Relaxed structures from a DFT study of interstitial F at the threading mixed (a+c) dislocation in GaN (P63mc)

They can include metastable forms and reference structures, such as a clean host or a free molecule. Learned potentials proposed many of the starting structures, and made any amorphous part.

The defect in the dipole's cell (FGa336N336, charge +1), relaxed in r2SCAN:
673
Lattice="19.2073 -19.3712 2.4399 18.9034 19.3712 -3.2153 0 0 10.3674" pbc="T T T"
N 21.72 9.223 -1.785
N 17.003 11.963 -1.833
N 20.197 11.98 -1.751
N 23.353 12.005 -1.804
N 15.579 14.791 -1.75
Ga 28.035 7.477 -1.562
N 18.776 14.756 -1.64
N 21.948 14.767 -1.636
Ga 13.718 10.104 -1.489
Ga 15.309 7.264 -1.353
Ga 26.454 10.183 -1.402
N 20.643 17.537 -1.43
N 17.471 17.553 -1.44
Ga 15.402 12.905 -1.257
Ga 26.61 4.75 -1.186
Ga 24.907 7.448 -1.234
Ga 16.92 10.094 -1.245
Ga 23.306 10.172 -1.194
Ga 24.95 12.929 -1.2
Ga 18.553 7.342 -1.132
Ga 21.753 7.402 -1.096
Ga 20.128 10.133 -1.143
Ga 18.608 12.889 -1.108
Ga 21.794 12.913 -1.09
Ga 23.485 4.684 -0.961
Ga 17.203 15.677 -0.975
Ga 20.324 4.619 -0.918
Ga 20.389 15.673 -0.93
Ga 28.655 2.085 -0.841
Ga 35.315 0.96 -0.664
Ga 32.062 1.161 -0.655
Ga 25.408 2.011 -0.722
Ga 19.09 18.445 -0.716
Ga 19.133 1.827 -0.626
Ga 22.281 1.888 -0.642
N 32.578 4.806 -0.479
Ga 21.048 -0.916 -0.295
Ga 24.183 -0.854 -0.333
Ga 27.136 -0.55 -0.311
N 7.079 4.643 -0.267
Ga 34.138 3.738 -0.193
Ga 12.853 0.535 -0.126
N 10.358 4.571 -0.092
Ga 9.885 0.843 0.033
Ga 3.567 0.923 0.048
Ga 6.733 0.917 0.04
N 8.863 7.391 -0.029
Ga 26.281 -3.611 0.095
N 29.507 4.846 0.171
N 10.532 10.185 0.166
Ga 16.804 -3.798 0.307
Ga 5.44 3.697 0.268
Ga 8.654 3.663 0.344
N 12.125 7.306 0.26
Ga 28.067 -6.361 0.448
N 31.624 -4.567 0.366
N 13.736 4.391 0.432
N 27.966 7.499 0.378
Ga 29.86 -3.763 0.542
Ga 31.156 4.13 0.511
Ga 7.208 6.466 0.475
N 13.741 10.14 0.482
N 26.404 10.203 0.541
Ga 11.931 3.567 0.574
N 15.337 7.263 0.619
N 12.215 -4.762 0.706
Ga 10.429 6.403 0.672
N 24.884 7.434 0.711
N 16.929 10.107 0.719
N 15.393 12.937 0.708
N 24.901 12.96 0.749
Ga 15.409 -6.585 0.812
N 26.573 4.708 0.758
Ga 29.595 6.643 0.808
N 18.568 7.325 0.83
N 20.121 10.136 0.813
N 23.28 10.179 0.755
Ga 31.396 -6.428 0.884
N 17.126 4.497 0.932
N 21.755 7.383 0.857
Ga 12.093 9.182 0.923
N 18.588 12.911 0.851
N 21.76 12.935 0.863
N 33.511 -1.731 0.97
N 30.405 -1.629 0.96
N 20.355 4.583 1.041
N 23.508 4.636 0.989
Ga 13.68 6.275 1.05
Ga 28.018 9.299 1.018
N 17.145 15.711 0.984
N 20.337 15.706 1.025
N 28.704 2.01 1.121
N 7.56 -7.37 1.211
N 9.236 -4.655 1.249
Ga 13.858 -4.056 1.168
N 25.504 1.891 1.237
Ga 15.296 9.149 1.228
Ga 13.729 12.009 1.157
N 19.035 18.487 1.238
Ga 12.287 -6.575 1.308
Ga 33.195 -3.628 1.299
N 35.33 0.99 1.294
N 32.102 1.146 1.295
N 19.168 1.781 1.333
N 22.332 1.842 1.314
Ga 28.169 3.852 1.313
Ga 26.496 6.556 1.264
Ga 24.882 9.267 1.314
N 16.011 1.638 1.351
Ga 16.959 6.389 1.417
Ga 18.524 9.192 1.417
Ga 21.724 9.233 1.447
Ga 16.961 11.965 1.386
Ga 23.351 12.003 1.43
Ga 15.471 14.774 1.449
Ga 10.699 -9.225 1.459
N 6.174 -4.596 1.484
Ga 20.19 6.453 1.545
Ga 23.366 6.497 1.496
Ga 20.175 11.978 1.477
N 11.208 -1.978 1.555
N 24.253 -0.911 1.62
N 27.425 -0.84 1.566
Ga 15.585 3.512 1.581
Ga 25.12 3.76 1.647
Ga 18.724 14.74 1.58
Ga 21.918 14.753 1.594
N 8.065 -1.84 1.677
N 14.769 -1.364 1.699
N 17.909 -1.056 1.719
N 21.088 -0.96 1.661
Ga 35.132 -0.897 1.724
Ga 31.968 -0.778 1.739
Ga 18.801 3.652 1.742
N 34.094 3.787 1.744
Ga 9.174 -6.492 1.756
Ga 10.84 -3.816 1.834
N 4.904 -1.823 1.756
N 12.835 0.571 1.804
Ga 21.985 3.71 1.755
Ga 17.42 17.523 1.777
Ga 20.604 17.515 1.795
N 19.889 -3.747 2.021
N 23.053 -3.703 1.962
N 3.59 0.948 2.003
N 6.757 0.948 1.995
N 9.899 0.889 1.985
Ga 23.968 0.972 2.028
Ga 27.191 1.092 1.966
N 23.063 -14.723 2.124
Ga 7.778 -3.699 2.122
N 26.286 -3.669 2.05
Ga 17.666 0.832 2.101
Ga 20.802 0.917 2.073
Ga 30.471 1.895 2.062
Ga 33.791 1.913 2.051
N 19.888 -14.726 2.173
N 21.634 -6.484 2.199
N 24.832 -6.45 2.212
N 16.783 -3.881 2.244
Ga 4.647 -3.682 2.25
Ga 14.656 0.578 2.248
N 5.464 3.725 2.226
N 16.758 -14.679 2.342
N 21.627 -11.98 2.267
N 24.826 -11.968 2.269
N 23.275 -9.219 2.278
Ga 29.029 -1.858 2.308
N 8.683 3.704 2.307
N 18.466 -11.978 2.406
N 20.096 -9.249 2.353
N 26.489 -9.207 2.364
N 18.485 -6.537 2.363
N 28.059 -6.45 2.412
Ga 19.556 -1.881 2.437
Ga 22.716 -1.83 2.386
Ga 25.875 -1.781 2.363
Ga 12.884 -1.399 2.401
Ga 9.711 -0.998 2.381
Ga 6.527 -0.923 2.448
N 31.028 3.783 2.36
N 7.232 6.493 2.436
Ga 19.602 -18.453 2.511
N 29.593 -3.796 2.46
Ga 16.395 -2.036 2.526
Ga 3.354 -0.919 2.487
N 11.961 3.599 2.532
N 16.944 -9.255 2.593
N 10.463 6.431 2.639
Ga 21.467 -15.685 2.715
N 15.339 -11.93 2.7
Ga 21.501 -4.619 2.697
Ga 24.681 -4.575 2.702
Ga 11.565 1.699 2.72
Ga 2.036 1.846 2.724
Ga 8.385 1.821 2.73
Ga 5.209 1.854 2.712
N 29.539 6.566 2.745
Ga 18.323 -15.686 2.806
N 15.351 -6.558 2.751
N 31.373 -6.378 2.845
Ga 32.67 4.663 2.767
Ga 20.056 -12.924 2.925
Ga 23.218 -12.909 2.857
Ga 21.698 -10.154 2.94
Ga 24.873 -10.132 2.938
Ga 20.095 -7.412 2.948
Ga 23.244 -7.367 2.865
Ga 18.398 -4.683 2.852
Ga 27.927 -4.588 2.931
N 12.119 9.194 2.897
N 13.794 -9.234 2.973
Ga 26.437 -7.352 2.96
N 13.739 -3.777 2.987
Ga 7.096 4.616 2.955
N 13.734 6.293 3.027
N 27.972 9.265 2.958
Ga 16.927 -12.904 3.135
N 12.203 -11.881 3.136
Ga 18.552 -10.171 3.098
Ga 28.087 -10.126 3.086
Ga 10.359 4.529 3.121
N 13.735 12.054 3.126
Ga 16.976 -7.44 3.217
Ga 29.693 -7.313 3.241
N 12.224 -6.52 3.248
N 26.442 6.509 3.207
Ga 8.85 7.378 3.189
N 15.319 9.16 3.198
Ga 15.327 -4.72 3.314
N 33.108 -3.589 3.259
N 28.07 3.754 3.26
N 24.856 9.248 3.26
Ga 15.419 -10.139 3.409
N 10.64 -9.194 3.401
Ga 29.645 4.79 3.416
N 16.982 6.374 3.381
N 23.333 6.466 3.444
N 18.536 9.19 3.377
N 21.718 9.223 3.399
Ga 10.495 10.187 3.382
N 16.976 11.984 3.351
N 20.188 11.985 3.433
N 23.35 12.005 3.379
N 15.498 14.826 3.419
Ga 13.833 -12.786 3.524
Ga 31.342 -4.483 3.459
N 15.535 3.518 3.524
N 20.18 6.429 3.501
Ga 12.081 7.29 3.47
N 18.752 14.762 3.539
N 21.939 14.767 3.547
Ga 13.848 -7.439 3.642
N 25.047 3.712 3.588
Ga 28.032 7.476 3.623
N 9.112 -6.452 3.699
N 35.077 -0.844 3.678
N 32.001 -0.638 3.693
N 18.762 3.621 3.699
N 21.934 3.665 3.707
Ga 13.76 4.411 3.662
Ga 13.693 10.144 3.688
N 17.455 17.562 3.736
Ga 12.27 -10.093 3.821
N 10.744 -3.734 3.769
Ga 15.301 7.279 3.828
Ga 26.453 10.182 3.781
N 20.636 17.538 3.751
N 27.046 1.043 3.89
N 30.281 1.399 3.893
Ga 24.907 7.445 3.949
Ga 16.909 10.107 3.936
Ga 15.369 12.933 3.924
Ga 12.36 -4.72 3.952
N 20.741 0.866 4.025
N 23.885 0.915 3.982
N 33.817 2.054 4
Ga 26.602 4.745 4.001
Ga 20.124 10.135 4.039
Ga 23.305 10.171 3.989
Ga 24.948 12.928 3.984
Ga 10.717 -7.404 4.098
N 7.709 -3.65 4.068
N 17.616 0.788 4.05
Ga 17.078 4.551 4.144
Ga 18.549 7.348 4.05
Ga 21.753 7.401 4.086
Ga 18.596 12.894 4.076
Ga 21.79 12.913 4.094
N 4.589 -3.643 4.201
Ga 33.418 -1.775 4.169
N 28.884 -1.691 4.244
N 14.617 0.548 4.181
Ga 23.487 4.675 4.219
Ga 17.185 15.69 4.204
N 22.647 -1.884 4.338
N 25.779 -1.832 4.307
N 12.829 -1.328 4.336
N 9.651 -0.946 4.34
Ga 28.572 2.127 4.348
Ga 20.322 4.62 4.265
Ga 20.381 15.674 4.251
N 19.499 -1.939 4.391
N 3.298 -0.878 4.441
N 6.467 -0.877 4.404
N 19.618 -18.426 4.467
Ga 7.583 -7.369 4.453
Ga 9.263 -4.681 4.493
N 16.391 -2.116 4.477
Ga 35.323 0.952 4.517
Ga 32.209 1.203 4.505
Ga 22.278 1.884 4.539
Ga 25.413 1.967 4.452
Ga 19.089 18.45 4.465
N 21.449 -4.661 4.649
Ga 30.269 -0.473 4.563
Ga 15.983 1.714 4.574
Ga 19.129 1.828 4.557
N 21.483 -15.66 4.669
Ga 6.163 -4.611 4.721
N 24.646 -4.607 4.661
Ga 27.256 -0.715 4.72
N 11.503 1.784 4.678
N 1.989 1.887 4.678
N 5.166 1.896 4.667
N 8.346 1.871 4.687
N 32.562 4.782 4.697
N 18.321 -15.659 4.757
N 23.23 -12.888 4.813
N 23.231 -7.379 4.822
N 18.321 -4.743 4.797
Ga 11.153 -2.068 4.788
N 20.049 -12.908 4.875
N 21.688 -10.15 4.892
N 24.886 -10.116 4.897
N 20.053 -7.433 4.896
N 26.456 -7.334 4.928
N 27.902 -4.536 4.899
Ga 8.031 -1.875 4.903
Ga 14.737 -1.284 4.936
Ga 17.877 -0.994 4.941
Ga 21.04 -0.917 4.887
Ga 24.179 -0.862 4.853
N 7.079 4.648 4.918
N 18.517 -10.175 5.044
Ga 4.871 -1.846 4.984
Ga 34.143 3.751 5.008
N 16.892 -12.894 5.078
N 28.112 -10.109 5.053
Ga 12.851 0.536 5.058
N 10.357 4.576 5.092
Ga 18.071 -17.525 5.215
N 16.909 -7.475 5.159
N 29.713 -7.288 5.218
Ga 23.003 -3.669 5.186
Ga 26.191 -3.605 5.25
Ga 9.883 0.844 5.217
Ga 3.564 0.923 5.231
Ga 6.731 0.918 5.224
N 8.866 7.407 5.157
N 15.211 -4.812 5.251
Ga 19.862 -3.709 5.253
N 29.509 4.848 5.344
Ga 19.935 -14.765 5.407
Ga 23.097 -14.751 5.353
N 15.359 -10.168 5.35
Ga 21.626 -6.462 5.431
Ga 24.804 -6.424 5.439
N 31.273 -4.391 5.449
N 12.123 7.317 5.444
N 10.538 10.227 5.355
N 13.751 -12.862 5.462
Ga 21.654 -11.994 5.5
Ga 24.836 -11.976 5.496
Ga 23.277 -9.213 5.508
Ga 16.799 -3.799 5.492
Ga 29.491 -3.579 5.503
Ga 5.44 3.699 5.451
Ga 8.653 3.666 5.528
Ga 16.818 -14.749 5.572
Ga 18.511 -12.006 5.643
Ga 20.118 -9.246 5.589
Ga 26.477 -9.191 5.588
N 13.774 -7.476 5.582
Ga 18.501 -6.513 5.604
Ga 28.025 -6.383 5.646
N 13.732 4.396 5.614
N 27.967 7.502 5.561
Ga 7.211 6.474 5.66
N 13.744 10.148 5.657
N 26.405 10.204 5.725
N 12.209 -10.13 5.76
Ga 16.986 -9.274 5.835
Ga 11.929 3.57 5.758
Ga 31.16 4.16 5.766
N 15.335 7.265 5.8
Ga 15.393 -11.985 5.941
N 12.213 -4.764 5.89
N 26.565 4.729 5.939
Ga 10.429 6.41 5.856
N 24.879 7.442 5.894
N 16.933 10.103 5.9
N 23.28 10.18 5.938
N 15.42 12.939 5.89
N 24.904 12.96 5.932
N 10.652 -7.425 6.036
Ga 15.406 -6.587 5.996
Ga 31.301 -6.311 6.02
Ga 29.594 6.645 5.999
N 18.566 7.325 6.012
N 21.75 7.387 6.039
N 20.122 10.136 5.995
N 18.599 12.91 6.034
N 21.765 12.935 6.046
N 33.463 -1.671 6.136
N 17.122 4.497 6.114
Ga 12.095 9.194 6.107
Ga 13.85 -9.266 6.217
N 20.348 4.586 6.223
N 23.491 4.653 6.167
Ga 13.678 6.278 6.233
Ga 28.019 9.302 6.203
N 17.216 15.72 6.162
N 20.362 15.709 6.206
N 28.634 2.066 6.276
Ga 13.756 12.005 6.329
Ga 12.274 -11.924 6.38
N 7.559 -7.372 6.395
N 9.234 -4.656 6.433
Ga 13.856 -4.058 6.353
N 32.254 1.34 6.431
N 25.44 1.943 6.406
Ga 26.492 6.57 6.449
Ga 15.3 9.148 6.409
N 19.068 18.494 6.418
Ga 12.286 -6.576 6.492
Ga 33.172 -3.537 6.511
N 30.294 -0.418 6.484
N 35.344 1.023 6.479
N 16.007 1.639 6.535
N 19.159 1.783 6.515
N 22.31 1.851 6.495
Ga 28.166 3.892 6.519
Ga 24.881 9.271 6.498
Ga 10.699 -9.227 6.643
Ga 16.958 6.389 6.6
Ga 18.527 9.189 6.601
Ga 21.723 9.235 6.631
Ga 16.977 11.954 6.569
Ga 23.354 12.003 6.614
N 6.171 -4.596 6.668
N 11.206 -1.979 6.738
N 27.182 -0.682 6.666
Ga 20.188 6.454 6.728
Ga 23.36 6.507 6.679
Ga 20.183 11.974 6.66
Ga 15.589 14.76 6.653
N 21.065 -0.956 6.844
N 24.197 -0.892 6.81
Ga 15.585 3.512 6.766
Ga 25.101 3.795 6.825
Ga 18.765 14.736 6.767
Ga 21.933 14.751 6.778
Ga 9.173 -6.493 6.939
N 4.901 -1.823 6.939
N 8.063 -1.84 6.86
N 14.765 -1.365 6.882
N 17.899 -1.056 6.903
Ga 35.144 -0.862 6.896
Ga 18.797 3.654 6.925
Ga 21.977 3.716 6.938
N 34.13 3.849 6.945
Ga 10.839 -3.817 7.018
Ga 32.107 -0.566 6.96
N 12.833 0.57 6.988
Ga 17.476 17.526 6.969
Ga 20.625 17.516 6.981
N 23.029 -3.697 7.144
Ga 28.847 -1.364 7.092
Ga 27.095 1.188 7.121
N 18.029 -17.472 7.169
N 19.879 -3.747 7.205
N 26.209 -3.611 7.214
N 3.592 0.948 7.186
N 6.757 0.947 7.178
N 9.898 0.888 7.168
Ga 23.937 0.989 7.211
Ga 30.416 1.658 7.156
N 23.064 -14.72 7.308
Ga 7.776 -3.699 7.306
Ga 17.66 0.832 7.285
Ga 20.788 0.92 7.256
Ga 33.839 1.998 7.294
N 19.887 -14.727 7.356
N 21.634 -6.483 7.383
N 24.835 -6.431 7.399
N 16.779 -3.882 7.429
Ga 4.644 -3.683 7.433
Ga 14.654 0.577 7.432
N 5.467 3.726 7.409
N 16.756 -14.681 7.518
N 21.628 -11.978 7.451
N 24.832 -11.956 7.455
N 20.097 -9.25 7.536
N 23.279 -9.214 7.463
N 18.483 -6.539 7.547
N 29.218 -3.203 7.49
Ga 25.815 -1.735 7.548
N 8.684 3.704 7.49
N 18.466 -11.979 7.588
N 26.504 -9.169 7.552
N 28.09 -6.322 7.613
Ga 19.543 -1.882 7.622
Ga 22.684 -1.826 7.566
Ga 12.882 -1.4 7.584
Ga 9.71 -0.999 7.564
Ga 6.526 -0.924 7.631
N 31.044 3.828 7.563
N 7.234 6.495 7.62
Ga 19.599 -18.457 7.694
Ga 16.389 -2.037 7.711
Ga 3.352 -0.919 7.669
N 11.96 3.597 7.715
N 16.942 -9.259 7.776
N 10.463 6.429 7.822
Ga 21.467 -15.684 7.898
N 15.335 -11.937 7.882
N 15.35 -6.561 7.934
Ga 21.491 -4.619 7.882
Ga 24.657 -4.557 7.887
Ga 11.564 1.698 7.903
Ga 2.04 1.848 7.908
Ga 8.385 1.82 7.914
Ga 5.21 1.855 7.896
N 29.537 6.569 7.934
Ga 18.321 -15.687 7.988
Ga 23.222 -12.904 8.041
Ga 23.25 -7.361 8.049
N 31.412 -6.309 8.002
Ga 18.393 -4.685 8.036
Ga 32.669 4.694 7.955
Ga 20.058 -12.924 8.108
Ga 21.702 -10.152 8.123
Ga 24.884 -10.114 8.122
Ga 20.095 -7.413 8.132
Ga 26.464 -7.302 8.144
Ga 27.856 -4.435 8.115
Ga 7.097 4.616 8.138
N 12.129 9.184 8.079
N 27.973 9.268 8.142
N 13.793 -9.236 8.156
N 13.738 -3.779 8.171
N 13.738 6.286 8.211
Ga 16.929 -12.903 8.316
N 12.202 -11.884 8.32
Ga 18.553 -10.172 8.281
Ga 28.096 -10.105 8.271
Ga 10.359 4.527 8.304
N 13.801 11.98 8.302
Ga 16.976 -7.443 8.4
Ga 29.725 -7.253 8.427
N 12.224 -6.521 8.431
N 26.44 6.517 8.392
Ga 8.852 7.378 8.371
N 15.339 9.135 8.38
N 24.856 9.251 8.444
Ga 15.326 -4.723 8.498
N 33.309 -3.558 8.461
N 30.309 -3.154 8.486
N 28.068 3.764 8.454
Ga 15.418 -10.143 8.592
N 10.642 -9.194 8.584
Ga 29.662 4.769 8.591
N 16.988 6.366 8.565
N 23.331 6.472 8.628
N 18.545 9.182 8.561
Ga 10.505 10.18 8.561
Ga 13.831 -12.793 8.706
N 15.538 3.515 8.71
N 20.183 6.427 8.685
Ga 12.083 7.282 8.653
Ga 13.848 -7.441 8.826
Ga 31.643 -4.512 8.783
N 35.163 -0.822 8.847
N 25.04 3.737 8.77
Ga 13.762 4.407 8.847
N 9.114 -6.453 8.882
N 32.165 -0.621 8.879
N 18.765 3.618 8.884
N 21.936 3.669 8.892
Ga 12.271 -10.095 9.006
N 10.746 -3.734 8.952
N 30.351 1.555 9.041
Ga 12.36 -4.721 9.136
F 28.765 -0.992 9.069
N 27.036 1.116 9.091
N 17.62 0.788 9.235
N 20.747 0.867 9.21
N 23.896 0.93 9.17
N 33.763 2.025 9.247
Ga 10.718 -7.404 9.281
N 7.713 -3.65 9.251
Ga 17.082 4.546 9.33
N 4.598 -3.642 9.383
Ga 33.579 -1.769 9.381
N 14.619 0.547 9.364
N 22.664 -1.882 9.522
N 25.849 -1.797 9.511
Ga 30.622 -1.494 9.474
N 12.832 -1.329 9.52
N 9.655 -0.947 9.524
N 19.625 -18.422 9.65
Ga 7.585 -7.369 9.636
N 19.508 -1.937 9.577
N 3.311 -0.876 9.623
N 6.472 -0.877 9.587
Ga 9.265 -4.682 9.677
N 16.395 -2.115 9.661
N 21.468 -4.654 9.836
Ga 15.986 1.712 9.758
N 21.489 -15.658 9.852
N 18.333 -15.648 9.939
Ga 6.169 -4.612 9.904
N 24.698 -4.58 9.853
N 11.504 1.782 9.861
N 1.991 1.889 9.862
N 5.168 1.895 9.851
N 8.348 1.869 9.87
N 23.235 -12.884 9.996
N 23.246 -7.368 10.005
N 18.33 -4.739 9.981
Ga 11.155 -2.069 9.972
N 20.056 -12.902 10.058
N 21.695 -10.144 10.075
N 24.896 -10.107 10.079
N 20.062 -7.426 10.079
N 26.487 -7.31 10.106
N 28.047 -4.455 10.088
Ga 8.035 -1.876 10.087
Ga 14.74 -1.284 10.12
Ga 17.882 -0.994 10.126
N 18.525 -10.164 10.226
N 28.12 -10.106 10.236
Ga 4.88 -1.846 10.168
N 16.907 -12.869 10.26
N 16.914 -7.468 10.342
Ga 18.085 -17.513 10.401
N 29.761 -7.283 10.399
N 15.215 -4.81 10.435
Ga 19.873 -3.708 10.437
Ga 23.03 -3.667 10.374
Ga 23.101 -14.749 10.536
N 15.366 -10.155 10.533
Ga 19.944 -14.759 10.59
N 13.765 -12.83 10.644
Ga 21.636 -6.458 10.614
Ga 24.824 -6.413 10.621
Ga 21.66 -11.989 10.683
Ga 24.84 -11.971 10.678
Ga 23.285 -9.207 10.691
Ga 16.846 -14.716 10.765
Ga 18.523 -11.993 10.828
Ga 20.125 -9.24 10.773
Ga 26.488 -9.181 10.769
N 13.776 -7.473 10.765
Ga 18.506 -6.509 10.788
N 12.209 -10.124 10.945
Ga 16.992 -9.266 11.018
Ga 15.403 -11.969 11.125
N 10.653 -7.423 11.22
Ga 13.852 -9.263 11.4
Ga 12.274 -11.921 11.561
N 18.029 -17.466 12.356
